Crystal record: CdPb4SeTe4 (Imm2)

This crystal was derived from CdZn4SeTe4 (Imm2; itself a constructed crystal) by replacing Zn by Pb.

The DFT code relaxed the cell in r2SCAN, with the DFT code's soft PAW datasets, plane waves to 500 eV, Gaussian smearing of 0.02 eV. A copy was also relaxed with the hybrid HSE06 and PBEsol.

Computing times, on virtual CPUs of a shared AMD EPYC server
Method | k-points | One run
r2SCAN | 6×6×6 | 2.7 min on 1 CPU
PBEsol | 6×6×6 | 95 s on 1 CPU
r2SCAN+rVV10 | 6×6×6 | 77 s on 2 CPUs
r2SCANh | 4×4×4 | 1.8 min on 6 CPUs
HSE06 | 4×4×4 | 2.4 min on 4 CPUs
One run is the wall time to compute the 10-atom cell from scratch, at fixed geometry with those k-points, plus any analysis of its bands, orbitals and charges, which differs between methods. Semilocal runs correct the energies, forces and stresses of r2SCANh and HSE06 for a coarse k-mesh, and a single run's time leaves them out.

The cell's proportions changed by 92% as it relaxed. Spin-orbit coupling is left out of the properties listed below, though the crystal holds Pb and Te. The HSE06 k-mesh is coarse, which can put its gap about 0.1 eV off.

Property | Method and value
Band gap (eV) | r2SCAN gives 1.10, HSE06 gives 1.31, PBEsol gives 0.67
Formation energy (eV/atom) | r2SCAN gives −0.522, HSE06 gives −0.485, PBEsol gives −0.374
Volume per atom (Å³) | r2SCAN gives 33.60, HSE06 gives 33.44, PBEsol gives 31.94
Bulk modulus (GPa) | r2SCAN gives 30, PBEsol gives 39
Harmonic-mean electron mass (m_e) | r2SCAN gives 0.237
Shear modulus (GPa) | r2SCAN gives 19, PBEsol gives 23

In r2SCAN the gap is indirect.

At 0 K, PBEsol finds no imaginary vibration at the zone centre.

data_CdPb4SeTe4
_symmetry_space_group_name_H-M 'Imm2'
_symmetry_Int_Tables_number 44
_cell_length_a 4.575
_cell_length_b 31.331
_cell_length_c 4.689
_cell_angle_alpha 90
_cell_angle_beta 90
_cell_angle_gamma 90
loop_
_atom_site_label
_atom_site_fract_x
_atom_site_fract_y
_atom_site_fract_z
Pb1 0 0.1987 0.145
Pb2 0 0.4071 0.1463
Se1 0 0.5 0.1945
Cd1 0 0 0.0042
Te1 0 0.0897 0.1875
Te2 0 0.3005 0.1753

Cd has 2 Se at 2.71 and 2 Te at 2.94 Å.